Relaxed structures from a DFT study of PEt3 adsorbed on bare Cu(111)

They can include metastable forms and reference structures, such as a clean host or a free molecule. Learned potentials proposed many of the starting structures, and made any amorphous part.

A slab (C6Cu108H15P), relaxed in r2SCAN+rVV10 with the first 54 atoms held:
130
Lattice="13.0813 0 0 -6.5407 11.3288 0 0 0 30" pbc="T T F"
Cu 2.907 0 5
Cu 7.267 0 5
Cu 11.628 0 5
Cu 0.727 1.259 5
Cu 5.087 1.259 5
Cu 9.448 1.259 5
Cu -1.454 2.518 5
Cu 2.907 2.518 5
Cu 7.267 2.518 5
Cu 0.727 3.776 5
Cu 5.087 3.776 5
Cu 9.448 3.776 5
Cu -1.454 5.035 5
Cu 2.907 5.035 5
Cu 7.267 5.035 5
Cu -3.634 6.294 5
Cu 0.727 6.294 5
Cu 5.087 6.294 5
Cu -1.454 7.553 5
Cu 2.907 7.553 5
Cu 7.267 7.553 5
Cu -3.634 8.811 5
Cu 0.727 8.811 5
Cu 5.087 8.811 5
Cu -5.814 10.07 5
Cu -1.454 10.07 5
Cu 2.907 10.07 5
Cu 1.454 0 7.056
Cu 5.814 0 7.056
Cu 10.174 0 7.056
Cu -0.727 1.259 7.056
Cu 3.634 1.259 7.056
Cu 7.994 1.259 7.056
Cu 1.454 2.518 7.056
Cu 5.814 2.518 7.056
Cu 10.174 2.518 7.056
Cu -0.727 3.776 7.056
Cu 3.634 3.776 7.056
Cu 7.994 3.776 7.056
Cu -2.907 5.035 7.056
Cu 1.454 5.035 7.056
Cu 5.814 5.035 7.056
Cu -0.727 6.294 7.056
Cu 3.634 6.294 7.056
Cu 7.994 6.294 7.056
Cu -2.907 7.553 7.056
Cu 1.454 7.553 7.056
Cu 5.814 7.553 7.056
Cu -5.087 8.811 7.056
Cu -0.727 8.811 7.056
Cu 3.634 8.811 7.056
Cu -2.907 10.07 7.056
Cu 1.454 10.07 7.056
Cu 5.814 10.07 7.056
Cu 2.172 1.246 9.097
Cu 6.535 1.243 9.1
Cu 10.889 1.246 9.094
Cu -0.01 2.507 9.098
Cu 4.356 2.504 9.097
Cu 8.716 2.501 9.094
Cu -2.177 3.782 9.133
Cu 2.174 3.766 9.093
Cu 6.535 3.759 9.096
Cu -0.028 5.024 9.13
Cu 4.358 5.021 9.096
Cu 8.717 5.02 9.098
Cu -2.176 6.264 9.13
Cu 2.174 6.28 9.094
Cu 6.534 6.281 9.097
Cu -0.008 7.539 9.098
Cu 4.353 7.539 9.1
Cu 8.716 7.541 9.093
Cu -2.189 8.799 9.094
Cu 2.173 8.798 9.099
Cu 6.531 8.801 9.097
Cu -4.371 10.061 9.097
Cu -0.008 10.057 9.099
Cu 4.35 10.057 9.1
Cu -2.188 11.315 9.1
Cu 2.171 11.313 9.099
Cu 6.528 11.315 9.096
Cu 0.718 1.229 11.129
Cu 5.079 1.238 11.139
Cu 9.434 1.235 11.141
Cu 2.906 2.493 11.127
Cu 7.253 2.494 11.141
Cu 11.616 2.474 11.125
Cu 0.732 3.747 11.114
Cu 9.417 3.743 11.124
Cu 5.078 3.756 11.139
Cu 2.906 5.02 11.127
Cu 7.246 5.012 11.128
Cu 0.735 6.29 11.123
Cu 5.077 6.275 11.14
Cu 9.421 6.283 11.116
Cu 2.901 7.537 11.142
Cu 7.246 7.54 11.128
Cu -1.461 7.558 11.123
Cu -3.646 8.802 11.128
Cu 0.72 8.8 11.14
Cu 5.074 8.794 11.139
Cu -1.463 10.057 11.142
Cu 2.895 10.051 11.142
Cu 7.255 10.051 11.139
Cu -3.644 11.31 11.14
Cu 0.717 11.309 11.142
Cu 5.074 11.304 11.141
Cu -1.464 5.016 11.332
H 1.248 3.652 13.312
H 8.989 6.541 13.325
P -1.478 4.988 13.592
H -1.034 2.658 13.906
H 9.41 4.082 13.905
H 0.33 6.504 13.961
H -1.201 7.332 13.961
C 0.877 3.574 14.344
C -0.641 3.554 14.398
C 9.947 4.899 14.399
C 9.132 6.182 14.354
C -0.686 6.455 14.369
H 1.288 2.65 14.753
H 8.136 6.018 14.768
H 1.3 4.414 14.898
H -3.474 6.991 14.911
H -0.984 3.524 15.438
H 10.112 4.592 15.437
C -0.675 6.476 15.893
H -0.181 7.382 16.249
H -0.136 5.623 16.307
H -1.685 6.467 16.306

A slab (C6Cu108H15P), relaxed in r2SCAN+rVV10 with the first 54 atoms held:
130
Lattice="13.0813 0 0 -6.5407 11.3288 0 0 0 30" pbc="T T F"
Cu 2.907 0 5
Cu 7.267 0 5
Cu 11.628 0 5
Cu 0.727 1.259 5
Cu 5.087 1.259 5
Cu 9.448 1.259 5
Cu -1.454 2.518 5
Cu 2.907 2.518 5
Cu 7.267 2.518 5
Cu 0.727 3.776 5
Cu 5.087 3.776 5
Cu 9.448 3.776 5
Cu -1.454 5.035 5
Cu 2.907 5.035 5
Cu 7.267 5.035 5
Cu -3.634 6.294 5
Cu 0.727 6.294 5
Cu 5.087 6.294 5
Cu -1.454 7.553 5
Cu 2.907 7.553 5
Cu 7.267 7.553 5
Cu -3.634 8.811 5
Cu 0.727 8.811 5
Cu 5.087 8.811 5
Cu -5.814 10.07 5
Cu -1.454 10.07 5
Cu 2.907 10.07 5
Cu 1.454 0 7.056
Cu 5.814 0 7.056
Cu 10.174 0 7.056
Cu -0.727 1.259 7.056
Cu 3.634 1.259 7.056
Cu 7.994 1.259 7.056
Cu 1.454 2.518 7.056
Cu 5.814 2.518 7.056
Cu 10.174 2.518 7.056
Cu -0.727 3.776 7.056
Cu 3.634 3.776 7.056
Cu 7.994 3.776 7.056
Cu -2.907 5.035 7.056
Cu 1.454 5.035 7.056
Cu 5.814 5.035 7.056
Cu -0.727 6.294 7.056
Cu 3.634 6.294 7.056
Cu 7.994 6.294 7.056
Cu -2.907 7.553 7.056
Cu 1.454 7.553 7.056
Cu 5.814 7.553 7.056
Cu -5.087 8.811 7.056
Cu -0.727 8.811 7.056
Cu 3.634 8.811 7.056
Cu -2.907 10.07 7.056
Cu 1.454 10.07 7.056
Cu 5.814 10.07 7.056
Cu 2.172 1.246 9.098
Cu 6.533 1.241 9.097
Cu 10.89 1.245 9.094
Cu -0.01 2.507 9.1
Cu 4.355 2.504 9.098
Cu 8.716 2.501 9.094
Cu -2.176 3.781 9.133
Cu 2.172 3.766 9.096
Cu 6.535 3.761 9.096
Cu -0.028 5.021 9.13
Cu 4.357 5.022 9.098
Cu 8.717 5.02 9.098
Cu -2.178 6.263 9.128
Cu 2.175 6.279 9.093
Cu 6.533 6.283 9.097
Cu -0.009 7.538 9.097
Cu 4.353 7.539 9.099
Cu 8.714 7.542 9.094
Cu -2.191 8.799 9.094
Cu 2.173 8.797 9.098
Cu 6.532 8.799 9.1
Cu -4.371 10.06 9.099
Cu -0.009 10.056 9.098
Cu 4.351 10.056 9.1
Cu -2.189 11.315 9.099
Cu 2.17 11.311 9.098
Cu 6.529 11.314 9.097
Cu 0.718 1.228 11.131
Cu 5.077 1.237 11.139
Cu 9.434 1.231 11.136
Cu 2.905 2.493 11.132
Cu 7.248 2.491 11.131
Cu 11.615 2.474 11.127
Cu 0.73 3.745 11.125
Cu 9.419 3.745 11.121
Cu 5.077 3.756 11.139
Cu 2.904 5.018 11.132
Cu 7.245 5.017 11.127
Cu 0.737 6.286 11.116
Cu 5.076 6.276 11.141
Cu 9.416 6.288 11.118
Cu 2.901 7.537 11.14
Cu 7.251 7.537 11.14
Cu -1.464 7.558 11.118
Cu -3.648 8.798 11.137
Cu 0.72 8.8 11.134
Cu 5.074 8.793 11.139
Cu 2.895 10.05 11.142
Cu -1.465 10.056 11.141
Cu 7.255 10.05 11.141
Cu -3.645 11.309 11.14
Cu 0.715 11.308 11.141
Cu 5.074 11.303 11.141
Cu -1.466 5.014 11.329
H 0.934 3.28 13.39
H 8.935 3.733 13.428
P -1.489 5.151 13.584
H 9.464 6.237 13.772
H 0.506 6.454 13.775
H -0.916 7.458 13.802
H -1.424 2.824 14.143
C -0.483 6.55 14.238
C 0.623 3.454 14.43
C 9.045 4.208 14.412
C 9.941 5.437 14.351
C -0.876 3.692 14.525
H 8.042 4.484 14.741
H 1.204 4.298 14.805
H 0.906 2.564 14.994
H 9.434 3.454 15.098
H -2.971 5.825 15.36
H -1.181 3.831 15.568
C -0.363 6.674 15.753
H 0.29 7.514 15.998
H 0.069 5.78 16.205
H -1.326 6.864 16.228

A slab (C6Cu108H15P), relaxed in rev-vdW-DF2 with the first 54 atoms held:
130
Lattice="13.2553 0 0 -6.6277 11.4794 0 0 0 30.399" pbc="T T F"
Cu 2.946 0 5.066
Cu 7.364 0 5.066
Cu 11.783 0 5.066
Cu 0.737 1.276 5.066
Cu 5.155 1.276 5.066
Cu 9.574 1.276 5.066
Cu -1.473 2.551 5.066
Cu 2.946 2.551 5.066
Cu 7.364 2.551 5.066
Cu 0.737 3.826 5.066
Cu 5.155 3.826 5.066
Cu 9.574 3.826 5.066
Cu -1.473 5.102 5.066
Cu 2.946 5.102 5.066
Cu 7.364 5.102 5.066
Cu -3.682 6.378 5.066
Cu 0.737 6.378 5.066
Cu 5.155 6.378 5.066
Cu -1.473 7.654 5.066
Cu 2.946 7.654 5.066
Cu 7.364 7.654 5.066
Cu -3.682 8.928 5.066
Cu 0.737 8.928 5.066
Cu 5.155 8.928 5.066
Cu -5.891 10.204 5.066
Cu -1.473 10.204 5.066
Cu 2.946 10.204 5.066
Cu 1.473 0 7.15
Cu 5.891 0 7.15
Cu 10.309 0 7.15
Cu -0.737 1.276 7.15
Cu 3.682 1.276 7.15
Cu 8.1 1.276 7.15
Cu 1.473 2.551 7.15
Cu 5.891 2.551 7.15
Cu 10.309 2.551 7.15
Cu -0.737 3.826 7.15
Cu 3.682 3.826 7.15
Cu 8.1 3.826 7.15
Cu -2.946 5.102 7.15
Cu 1.473 5.102 7.15
Cu 5.891 5.102 7.15
Cu -0.737 6.378 7.15
Cu 3.682 6.378 7.15
Cu 8.1 6.378 7.15
Cu -2.946 7.654 7.15
Cu 1.473 7.654 7.15
Cu 5.891 7.654 7.15
Cu -5.155 8.928 7.15
Cu -0.737 8.928 7.15
Cu 3.682 8.928 7.15
Cu -2.946 10.204 7.15
Cu 1.473 10.204 7.15
Cu 5.891 10.204 7.15
Cu 2.198 1.258 9.216
Cu 6.619 1.256 9.219
Cu 11.031 1.259 9.213
Cu -0.014 2.535 9.216
Cu 4.411 2.533 9.216
Cu 8.829 2.529 9.212
Cu 2.2 3.812 9.21
Cu 6.619 3.804 9.215
Cu 4.413 5.084 9.215
Cu 8.831 5.082 9.215
Cu 2.2 6.36 9.212
Cu 6.618 6.36 9.215
Cu -0.01 7.636 9.216
Cu 4.408 7.635 9.219
Cu 8.829 7.638 9.211
Cu -2.221 8.912 9.212
Cu 2.199 8.911 9.219
Cu 6.615 8.914 9.216
Cu -4.431 10.19 9.216
Cu -0.011 10.187 9.219
Cu 4.406 10.187 9.219
Cu -2.22 11.461 9.219
Cu 2.198 11.46 9.219
Cu 6.613 11.462 9.216
Cu -2.207 3.83 9.256
Cu -0.033 5.087 9.251
Cu -2.206 6.341 9.251
Cu 0.723 1.241 11.28
Cu 5.141 1.248 11.288
Cu 9.556 1.245 11.291
Cu 2.939 2.52 11.277
Cu 7.345 2.52 11.291
Cu 11.767 2.502 11.275
Cu 0.735 3.791 11.256
Cu 5.14 3.799 11.288
Cu 9.539 3.785 11.269
Cu 2.939 5.08 11.275
Cu 7.339 5.072 11.275
Cu 0.738 6.367 11.27
Cu 5.14 6.351 11.289
Cu 9.543 6.359 11.258
Cu 2.935 7.63 11.292
Cu 7.34 7.633 11.276
Cu -1.486 7.651 11.269
Cu -3.699 8.91 11.28
Cu 0.725 8.909 11.29
Cu 5.137 8.903 11.288
Cu -1.488 10.184 11.292
Cu 2.929 10.178 11.292
Cu 7.347 10.178 11.289
Cu 5.138 11.448 11.291
Cu -3.698 11.453 11.29
Cu 0.722 11.453 11.292
Cu -1.489 5.077 11.508
H 1.285 3.803 13.521
H 9.03 6.482 13.522
P -1.508 5.071 13.799
H 9.591 4.049 14.108
H -0.962 2.754 14.15
H 0.225 6.696 14.153
H -1.362 7.441 14.151
C -0.6 3.681 14.629
C 0.92 3.762 14.565
C 10.086 4.9 14.609
C 9.201 6.14 14.56
C -0.792 6.594 14.569
H 1.373 2.87 15.023
H 8.211 5.923 14.987
H 1.313 4.65 15.081
H -3.619 6.985 15.114
H -0.94 3.657 15.678
H 10.266 4.598 15.654
C -0.774 6.636 16.097
H -0.338 7.586 16.44
H -0.169 5.823 16.524
H -1.784 6.564 16.523

A slab (C6Cu108H15P), relaxed in vdW-DF2 with the first 54 atoms held:
130
Lattice="13.7917 0 0 -6.8958 11.9439 0 0 0 31.629" pbc="T T F"
Cu 3.065 0 5.271
Cu 7.662 0 5.271
Cu 12.259 0 5.271
Cu 0.766 1.327 5.271
Cu 5.363 1.327 5.271
Cu 9.961 1.327 5.271
Cu -1.533 2.655 5.271
Cu 3.065 2.655 5.271
Cu 7.662 2.655 5.271
Cu 0.767 3.981 5.271
Cu 5.363 3.981 5.271
Cu 9.961 3.981 5.271
Cu -1.533 5.308 5.271
Cu 3.065 5.308 5.271
Cu 7.662 5.308 5.271
Cu -3.831 6.636 5.271
Cu 0.766 6.636 5.271
Cu 5.363 6.636 5.271
Cu -1.533 7.963 5.271
Cu 3.065 7.963 5.271
Cu 7.662 7.963 5.271
Cu -3.831 9.289 5.271
Cu 0.767 9.289 5.271
Cu 5.363 9.289 5.271
Cu -6.13 10.617 5.271
Cu -1.533 10.617 5.271
Cu 3.065 10.617 5.271
Cu 1.533 0 7.439
Cu 6.13 0 7.439
Cu 10.726 0 7.439
Cu -0.766 1.327 7.439
Cu 3.831 1.327 7.439
Cu 8.428 1.327 7.439
Cu 1.533 2.655 7.439
Cu 6.13 2.655 7.439
Cu 10.726 2.655 7.439
Cu -0.766 3.981 7.439
Cu 3.831 3.981 7.439
Cu 8.428 3.981 7.439
Cu -3.065 5.308 7.439
Cu 1.533 5.308 7.439
Cu 6.13 5.308 7.439
Cu -0.767 6.636 7.439
Cu 3.831 6.636 7.439
Cu 8.428 6.636 7.439
Cu -3.065 7.963 7.439
Cu 1.533 7.963 7.439
Cu 6.13 7.963 7.439
Cu -5.363 9.289 7.439
Cu -0.767 9.289 7.439
Cu 3.831 9.289 7.439
Cu -3.065 10.617 7.439
Cu 1.533 10.617 7.439
Cu 6.13 10.617 7.439
Cu 2.281 1.299 9.584
Cu 6.881 1.296 9.59
Cu 11.47 1.299 9.579
Cu -0.022 2.627 9.58
Cu 4.584 2.625 9.586
Cu 9.182 2.62 9.579
Cu 6.881 3.949 9.586
Cu -2.298 3.982 9.647
Cu 2.286 3.957 9.574
Cu -0.048 5.283 9.634
Cu 4.586 5.28 9.586
Cu 9.183 5.275 9.58
Cu -2.296 6.581 9.635
Cu 2.284 6.606 9.579
Cu 6.881 6.607 9.585
Cu -0.016 7.934 9.583
Cu 4.581 7.934 9.59
Cu 9.18 7.939 9.574
Cu -2.317 9.262 9.579
Cu 2.282 9.26 9.59
Cu 6.877 9.264 9.586
Cu -4.616 10.593 9.586
Cu -0.017 10.587 9.589
Cu 4.578 10.588 9.589
Cu -2.315 11.915 9.59
Cu 2.281 11.913 9.591
Cu 6.875 11.915 9.585
Cu 0.744 1.274 11.738
Cu 5.341 1.283 11.75
Cu 3.051 2.606 11.735
Cu 12.235 2.58 11.724
Cu 0.761 3.925 11.697
Cu 9.909 3.922 11.725
Cu 3.048 5.268 11.737
Cu 7.628 5.263 11.739
Cu 0.764 6.61 11.722
Cu 9.915 6.602 11.698
Cu -1.552 7.947 11.722
Cu 7.628 7.926 11.735
Cu 5.337 9.248 11.749
Cu -3.857 9.254 11.738
Cu 9.934 1.281 11.752
Cu 7.632 2.606 11.753
Cu 5.339 3.939 11.751
Cu 5.34 6.591 11.751
Cu 3.047 7.922 11.753
Cu 0.745 9.253 11.752
Cu -1.558 10.581 11.753
Cu 3.039 10.574 11.754
Cu 7.638 10.574 11.751
Cu -3.857 11.901 11.751
Cu 0.742 11.9 11.754
Cu 5.337 11.893 11.752
Cu -1.557 5.263 12.106
H 1.138 3.747 14.208
H 9.577 6.829 14.208
P -1.563 5.242 14.493
H -1.188 2.874 14.823
H 9.99 4.385 14.828
H 0.304 6.732 14.87
H -1.207 7.604 14.87
C 0.78 3.706 15.24
C 9.73 6.506 15.241
C -0.758 3.754 15.312
C 10.539 5.197 15.314
C -0.711 6.717 15.277
H 1.145 2.772 15.673
H 8.742 6.362 15.685
H 1.239 4.534 15.784
H -3.568 7.321 15.775
H -1.087 3.735 16.356
H 10.688 4.905 16.358
C -0.683 6.766 16.819
H -0.163 7.668 17.149
H -0.158 5.908 17.243
H -1.688 6.79 17.244

The free adsorbate (C6H15P), relaxed in rev-vdW-DF2:
22
C6H15P
P 0.552 0.147 0.9
C -1.811 -0.994 1.964
C -0.616 -1.294 1.059
H -2.429 -1.89 2.118
H -1.481 -0.637 2.952
H -2.459 -0.218 1.531
H -0.955 -1.632 0.065
H -0.018 -2.118 1.483
C -1.192 0.9 -1.324
C -0.499 1.369 -0.047
H -1.889 0.071 -1.13
H -1.774 1.717 -1.777
H -0.469 0.556 -2.079
H 0.161 2.226 -0.258
H -1.239 1.748 0.677
C 2.62 0.518 -0.997
C 1.642 -0.524 -0.452
H 2.092 1.336 -1.509
H 3.218 0.964 -0.189
H 3.314 0.07 -1.723
H 2.197 -1.362 0
H 1.034 -0.952 -1.266

The free adsorbate (C6H15P), relaxed in vdW-DF2:
22
C6H15P
P 0.552 0.158 0.906
C -1.829 -1.016 1.994
C -0.625 -1.307 1.074
H -2.435 -1.913 2.139
H -1.499 -0.67 2.977
H -2.478 -0.245 1.571
H -0.97 -1.643 0.091
H -0.028 -2.122 1.494
C -1.217 0.919 -1.347
C -0.513 1.39 -0.058
H -1.911 0.099 -1.153
H -1.792 1.736 -1.791
H -0.5 0.578 -2.098
H 0.141 2.24 -0.277
H -1.252 1.766 0.657
C 2.661 0.516 -1.005
C 1.665 -0.526 -0.457
H 2.145 1.333 -1.516
H 3.259 0.952 -0.201
H 3.346 0.06 -1.724
H 2.212 -1.358 -0.004
H 1.066 -0.947 -1.271
